Relaxed structures from a DFT study of CH2CHC adsorbed on Ru/Si-terminated CsCl-type RuSi(110)

They can include metastable forms and reference structures, such as a clean host or a free molecule. Learned potentials proposed many of the starting structures, and made any amorphous part.

A slab (C3H3Ru32Si32), relaxed in rev-vdW-DF2 with the first 32 atoms held:
70
Lattice="10.1525 0 0 -3.3842 9.5719 0 0 0 22.5" pbc="T T F"
Ru 0.846 1.196 6
Si 3.384 1.196 6
Ru 5.922 1.196 6
Si 8.46 1.196 6
Si 0 3.59 6
Ru 2.538 3.59 6
Si 5.076 3.59 6
Ru 7.614 3.59 6
Ru -0.846 5.982 6
Si 1.692 5.982 6
Ru 4.23 5.982 6
Si 6.768 5.982 6
Si -1.692 8.375 6
Ru 0.846 8.375 6
Si 3.384 8.375 6
Ru 5.922 8.375 6
Si 0 0 8.072
Ru 2.538 0 8.072
Si 5.076 0 8.072
Ru 7.614 0 8.072
Ru -0.846 2.393 8.072
Si 1.692 2.393 8.072
Ru 4.23 2.393 8.072
Si 6.768 2.393 8.072
Si -1.692 4.786 8.072
Ru 0.846 4.786 8.072
Si 3.384 4.786 8.072
Ru 5.922 4.786 8.072
Ru -2.538 7.179 8.072
Si 0 7.179 8.072
Ru 2.538 7.179 8.072
Si 5.076 7.179 8.072
Ru 5.934 1.183 10.087
Ru 7.598 3.599 10.07
Ru -0.874 5.998 10.076
Ru 4.232 5.97 10.074
Ru 0.82 8.381 10.114
Ru 5.928 8.387 10.088
Ru 0.902 1.177 10.178
Si 3.402 1.2 10.201
Si 8.454 1.197 10.165
Si -0.039 3.617 10.167
Ru 2.536 3.564 10.161
Si 5.084 3.593 10.153
Si 1.696 5.989 10.151
Si 6.763 5.981 10.173
Si -1.692 8.373 10.202
Si 3.406 8.366 10.179
Ru 9.22 2.402 12.103
Ru 5.895 4.761 12.114
Ru 0.8 4.891 12.101
Ru 2.559 7.14 12.105
Ru 7.584 7.179 12.124
Ru 4.273 9.566 12.135
Si 0.024 0.007 12.216
Ru 4.331 2.304 12.19
Si 8.437 4.785 12.243
Si 5.063 7.154 12.242
Si 1.819 9.509 12.176
Si 1.444 2.635 12.295
Si 3.367 4.745 12.274
Si 0.017 7.183 12.284
Ru -0.718 9.5 12.295
Si 6.751 2.372 12.386
C 2.698 1.823 13.355
C 2.36 0.813 14.302
C -0.144 9.305 14.53
H 0.932 9.479 14.598
H 1.345 0.778 14.718
H -0.508 8.436 15.084

A slab (C3H3Ru32Si32), relaxed in rev-vdW-DF2 with the first 32 atoms held:
70
Lattice="10.1525 0 0 -3.3842 9.5719 0 0 0 22.5" pbc="T T F"
Ru 0.846 1.196 6
Si 3.384 1.196 6
Ru 5.922 1.196 6
Si 8.46 1.196 6
Si 0 3.59 6
Ru 2.538 3.59 6
Si 5.076 3.59 6
Ru 7.614 3.59 6
Ru -0.846 5.982 6
Si 1.692 5.982 6
Ru 4.23 5.982 6
Si 6.768 5.982 6
Si -1.692 8.375 6
Ru 0.846 8.375 6
Si 3.384 8.375 6
Ru 5.922 8.375 6
Si 0 0 8.072
Ru 2.538 0 8.072
Si 5.076 0 8.072
Ru 7.614 0 8.072
Ru -0.846 2.393 8.072
Si 1.692 2.393 8.072
Ru 4.23 2.393 8.072
Si 6.768 2.393 8.072
Si -1.692 4.786 8.072
Ru 0.846 4.786 8.072
Si 3.384 4.786 8.072
Ru 5.922 4.786 8.072
Ru -2.538 7.179 8.072
Si 0 7.179 8.072
Ru 2.538 7.179 8.072
Si 5.076 7.179 8.072
Ru 7.635 3.619 10.042
Ru 0.828 1.228 10.072
Ru 2.53 3.611 10.076
Ru -0.818 6.011 10.085
Ru 4.241 5.975 10.099
Ru 5.939 8.376 10.068
Si 3.344 1.219 10.16
Ru 5.934 1.192 10.153
Si 8.448 1.209 10.179
Si -0.009 3.595 10.175
Si 5.091 3.567 10.18
Si 1.684 5.973 10.166
Si 6.776 5.967 10.171
Si 3.383 8.341 10.177
Si -1.715 8.359 10.152
Ru 0.879 8.389 10.157
Ru 9.245 2.408 12.113
Ru 4.143 2.451 12.12
Ru 5.959 4.709 12.129
Ru 0.845 4.798 12.122
Ru -2.521 7.142 12.121
Ru 4.34 9.445 12.128
Ru -0.969 9.551 12.093
Si 4.787 0.123 12.223
Si 1.618 2.366 12.247
Ru 2.644 7.124 12.209
Si 5.165 7.06 12.24
Si 3.387 4.818 12.309
Si 8.448 4.758 12.254
Si 0.027 7.192 12.271
Si 6.743 9.541 12.316
Si 6.701 2.279 12.648
C 2.634 8.891 13.328
C 6.848 0.043 14.203
C 6.575 1.516 14.47
H 4.137 9.092 14.895
H 5.615 1.706 14.976
H 7.379 1.971 15.07

A slab (C3H3Ru32Si32), relaxed in rev-vdW-DF2 with the first 32 atoms held:
70
Lattice="10.1525 0 0 -3.3842 9.5719 0 0 0 22.5" pbc="T T F"
Ru 0.846 1.196 6
Si 3.384 1.196 6
Ru 5.922 1.196 6
Si 8.46 1.196 6
Si 0 3.59 6
Ru 2.538 3.59 6
Si 5.076 3.59 6
Ru 7.614 3.59 6
Ru -0.846 5.982 6
Si 1.692 5.982 6
Ru 4.23 5.982 6
Si 6.768 5.982 6
Si -1.692 8.375 6
Ru 0.846 8.375 6
Si 3.384 8.375 6
Ru 5.922 8.375 6
Si 0 0 8.072
Ru 2.538 0 8.072
Si 5.076 0 8.072
Ru 7.614 0 8.072
Ru -0.846 2.393 8.072
Si 1.692 2.393 8.072
Ru 4.23 2.393 8.072
Si 6.768 2.393 8.072
Si -1.692 4.786 8.072
Ru 0.846 4.786 8.072
Si 3.384 4.786 8.072
Ru 5.922 4.786 8.072
Ru -2.538 7.179 8.072
Si 0 7.179 8.072
Ru 2.538 7.179 8.072
Si 5.076 7.179 8.072
Ru 0.835 1.205 10.074
Ru 5.912 1.192 10.082
Si -0.017 3.567 10.132
Ru 2.561 3.59 10.085
Ru 7.62 3.592 10.075
Ru 4.2 6.016 10.136
Ru 5.904 8.389 10.085
Si 3.375 1.212 10.164
Si 8.454 1.194 10.174
Si 5.088 3.578 10.182
Ru -0.822 5.995 10.153
Si 1.683 5.959 10.175
Si 6.769 5.981 10.164
Ru 0.88 8.327 10.174
Si -1.723 8.394 10.172
Si 3.388 8.375 10.178
Ru 2.512 0.069 12.108
Ru -0.844 2.406 12.108
Ru 4.249 2.368 12.137
Ru 0.936 4.69 12.142
Ru 5.975 4.777 12.115
Ru 7.543 7.191 12.115
Ru 4.196 9.57 12.111
Si 5.061 0.001 12.172
Si 10.141 0.01 12.248
Si 3.5 4.713 12.21
Si 6.784 2.397 12.251
Si -1.65 4.815 12.254
Si 5.101 7.154 12.317
Si 1.703 2.397 12.372
Ru 2.645 7.076 12.351
Si -0.239 7.347 12.369
C 0.881 6.304 13.383
C 1.906 6.492 14.36
C 2.45 7.775 14.565
H 1.797 8.649 14.563
H 2.365 5.616 14.831
H 3.373 7.879 15.141

A slab (C3H3Ru32Si32), relaxed in rev-vdW-DF2 with the first 32 atoms held:
70
Lattice="10.1525 0 0 -3.3842 9.5719 0 0 0 22.5" pbc="T T F"
Ru 0.846 1.196 6
Si 3.384 1.196 6
Ru 5.922 1.196 6
Si 8.46 1.196 6
Si 0 3.59 6
Ru 2.538 3.59 6
Si 5.076 3.59 6
Ru 7.614 3.59 6
Ru -0.846 5.982 6
Si 1.692 5.982 6
Ru 4.23 5.982 6
Si 6.768 5.982 6
Si -1.692 8.375 6
Ru 0.846 8.375 6
Si 3.384 8.375 6
Ru 5.922 8.375 6
Si 0 0 8.072
Ru 2.538 0 8.072
Si 5.076 0 8.072
Ru 7.614 0 8.072
Ru -0.846 2.393 8.072
Si 1.692 2.393 8.072
Ru 4.23 2.393 8.072
Si 6.768 2.393 8.072
Si -1.692 4.786 8.072
Ru 0.846 4.786 8.072
Si 3.384 4.786 8.072
Ru 5.922 4.786 8.072
Ru -2.538 7.179 8.072
Si 0 7.179 8.072
Ru 2.538 7.179 8.072
Si 5.076 7.179 8.072
Ru 7.582 3.566 10.043
Ru -0.818 5.994 10.04
Ru 0.841 1.19 10.088
Ru 5.897 1.194 10.085
Ru 2.535 3.584 10.087
Ru 4.244 5.984 10.134
Si -1.679 8.398 10.125
Ru 0.845 8.395 10.071
Ru 5.911 8.351 10.148
Si 3.385 1.192 10.197
Si 8.456 1.212 10.177
Si -0.033 3.61 10.21
Si 5.056 3.57 10.156
Si 1.683 5.977 10.179
Si 6.815 5.975 10.182
Si 3.361 8.388 10.179
Ru 7.577 0.062 12.122
Ru -0.837 2.398 12.139
Ru 4.231 2.418 12.124
Ru 6.05 4.736 12.135
Ru -2.415 7.104 12.137
Ru 2.463 7.191 12.123
Ru -0.871 9.519 12.115
Si 5.05 0.014 12.212
Si 1.704 2.345 12.216
Ru 0.871 4.76 12.152
Si 3.424 4.827 12.233
Si 6.837 2.452 12.289
Si 6.73 9.54 12.263
Si -0.038 7.05 12.364
Si 4.857 7.34 12.431
Si -1.557 4.74 12.948
C 6.211 6.497 13.365
C 6.357 5.428 14.28
C 7.748 4.976 14.679
H 5.519 5.153 14.933
H 7.721 4.026 15.233
H -1.878 5.732 15.288

A slab (C3H3Ru32Si32), relaxed in rev-vdW-DF2 with the first 32 atoms held:
70
Lattice="10.1525 0 0 -3.3842 9.5719 0 0 0 22.5" pbc="T T F"
Ru 0.846 1.196 6
Si 3.384 1.196 6
Ru 5.922 1.196 6
Si 8.46 1.196 6
Si 0 3.59 6
Ru 2.538 3.59 6
Si 5.076 3.59 6
Ru 7.614 3.59 6
Ru -0.846 5.982 6
Si 1.692 5.982 6
Ru 4.23 5.982 6
Si 6.768 5.982 6
Si -1.692 8.375 6
Ru 0.846 8.375 6
Si 3.384 8.375 6
Ru 5.922 8.375 6
Si 0 0 8.072
Ru 2.538 0 8.072
Si 5.076 0 8.072
Ru 7.614 0 8.072
Ru -0.846 2.393 8.072
Si 1.692 2.393 8.072
Ru 4.23 2.393 8.072
Si 6.768 2.393 8.072
Si -1.692 4.786 8.072
Ru 0.846 4.786 8.072
Si 3.384 4.786 8.072
Ru 5.922 4.786 8.072
Ru -2.538 7.179 8.072
Si 0 7.179 8.072
Ru 2.538 7.179 8.072
Si 5.076 7.179 8.072
Ru 0.845 1.176 10.08
Ru 5.963 1.161 10.126
Ru 2.53 3.588 10.079
Ru 7.613 3.583 10.097
Ru -0.863 5.99 10.097
Ru 4.24 5.977 10.076
Ru 0.852 8.371 10.097
Ru 5.869 8.405 10.144
Si 3.386 1.204 10.168
Si 8.478 1.214 10.188
Si 0.014 3.602 10.176
Si 5.065 3.592 10.171
Si 1.693 5.978 10.17
Si 6.777 5.974 10.185
Si -1.682 8.371 10.191
Si 3.365 8.36 10.18
Ru 2.574 0.022 12.118
Ru -0.792 2.413 12.108
Ru 4.214 2.399 12.108
Ru 0.846 4.822 12.12
Ru 5.916 4.763 12.124
Ru 2.566 7.149 12.113
Ru -2.524 7.168 12.133
Si 6.733 2.413 12.209
Si 5.054 7.045 12.199
Si 5.082 0.002 12.288
Si 0.151 0.114 12.268
Ru 7.555 0.096 12.294
Si 1.724 2.458 12.324
Si 3.356 4.742 12.34
Si -1.684 4.812 12.276
Si -0.009 7.189 12.277
C 5.837 8.493 13.264
C 4.873 8.893 14.257
H 8.749 1.44 14.438
C 7.955 0.683 14.479
H 4.226 8.13 14.707
H 7.104 0.94 15.113
